Relaxed structures from a DFT study of HfCl4 adsorbed on bare GaP(110)

They can include metastable forms and reference structures, such as a clean host or a free molecule. Learned potentials proposed many of the starting structures, and made any amorphous part.

A slab (Cl4Ga30HfP30), relaxed in r2SCAN+rVV10 with the first 24 atoms held:
65
Lattice="11.5331 0 0 0 10.8735 0 0 0 29" pbc="T T F"
P 1.923 1.507 5
P 5.767 1.509 5
P 9.61 1.507 5
P 1.922 6.945 5.001
P 5.767 6.945 5
P 9.611 6.945 5.001
Ga 0 0.376 5.609
Ga 3.845 0.375 5.609
Ga 7.688 0.375 5.609
Ga 0 5.812 5.609
Ga 3.845 5.813 5.609
Ga 7.689 5.813 5.609
Ga 1.923 2.694 7.054
Ga 5.767 2.695 7.055
Ga 9.611 2.694 7.054
P 0 4.058 7.123
P 3.844 4.06 7.124
P 7.689 4.06 7.124
Ga 1.922 8.131 7.055
Ga 5.767 8.131 7.055
Ga 9.611 8.131 7.055
P 0 9.496 7.125
P 3.844 9.496 7.125
P 7.689 9.496 7.125
Ga 3.839 0.013 9.039
P 1.916 1.38 9.04
P 5.767 1.383 9.042
P 9.611 1.373 9.043
Ga 0.003 5.43 9.049
Ga 3.834 5.441 9.041
Ga 7.704 5.438 9.048
P 5.77 6.806 9.044
P 9.618 6.821 9.044
Ga 7.687 0 9.06
P 1.918 6.821 9.05
Ga 0 10.869 9.053
P 3.841 4.028 10.939
Ga 5.776 2.667 11.049
Ga 9.619 2.661 11.045
P 0.007 4.029 10.956
P 7.699 4.037 10.952
Ga 1.928 8.149 11.033
Ga 9.61 8.139 11.025
Ga 5.744 8.214 10.95
P -0.001 9.505 10.989
P 3.828 9.54 10.953
P 7.693 9.52 11.003
Ga 1.925 2.645 11.059
Ga 0.021 0.381 12.531
Ga 3.694 5.737 12.461
Ga 7.785 5.736 12.507
Ga 11.519 5.778 12.459
Ga 7.683 0.338 12.634
Ga 3.895 0.252 12.681
P 5.732 6.81 12.908
P 1.952 1.492 13.112
P 9.629 1.517 13.11
P 5.775 1.556 13.093
P 1.874 6.946 13.105
P 9.637 6.956 13.087
Cl 4.068 9.497 14.519
Cl 7.607 9.742 15.002
Hf 5.983 8.045 15.237
Cl 7.399 6.23 15.758
Cl 4.817 7.834 17.232

A slab (Cl4Ga30HfP30), relaxed in r2SCAN+rVV10 with the first 24 atoms held:
65
Lattice="11.5331 0 0 0 10.8735 0 0 0 29" pbc="T T F"
P 1.923 1.507 5
P 5.767 1.509 5
P 9.61 1.507 5
P 1.922 6.945 5.001
P 5.767 6.945 5
P 9.611 6.945 5.001
Ga 0 0.376 5.609
Ga 3.845 0.375 5.609
Ga 7.688 0.375 5.609
Ga 0 5.812 5.609
Ga 3.845 5.813 5.609
Ga 7.689 5.813 5.609
Ga 1.923 2.694 7.054
Ga 5.767 2.695 7.055
Ga 9.611 2.694 7.054
P 0 4.058 7.123
P 3.844 4.06 7.124
P 7.689 4.06 7.124
Ga 1.922 8.131 7.055
Ga 5.767 8.131 7.055
Ga 9.611 8.131 7.055
P 0 9.496 7.125
P 3.844 9.496 7.125
P 7.689 9.496 7.125
Ga 3.851 0 9.048
Ga 7.689 -0.001 9.044
Ga 11.527 0 9.048
P 1.922 1.373 9.041
P 5.769 1.382 9.049
P 9.608 1.382 9.049
Ga 3.846 5.444 9.043
Ga 11.532 5.443 9.043
P 1.922 6.821 9.048
P 5.766 6.816 9.043
P 9.612 6.816 9.043
Ga 7.689 5.435 9.055
P 7.689 9.458 10.938
Ga 5.764 2.699 11.037
Ga 9.614 2.698 11.038
Ga 1.923 2.76 10.963
P 3.857 4.083 10.96
P 7.689 4.062 10.99
P 11.522 4.083 10.961
Ga 5.759 8.107 11.047
Ga 9.618 8.108 11.046
P 0.008 9.488 10.968
P 3.836 9.488 10.968
Ga 1.922 8.101 11.064
Ga 3.914 0.346 12.494
Ga 7.69 0.313 12.451
Ga 11.465 0.344 12.495
Ga 7.689 5.822 12.515
Ga 0.007 5.737 12.614
Ga 3.836 5.732 12.618
P 1.923 1.482 12.983
P 5.809 1.485 13.094
P 9.57 1.485 13.095
P 1.922 6.949 13.107
P 5.763 6.949 13.101
P 9.614 6.95 13.1
Cl 3.924 4.005 14.637
Cl 11.441 4.014 14.644
Hf 1.912 2.973 15.391
Cl 1.878 0.838 16.308
Cl 1.933 4.101 17.424
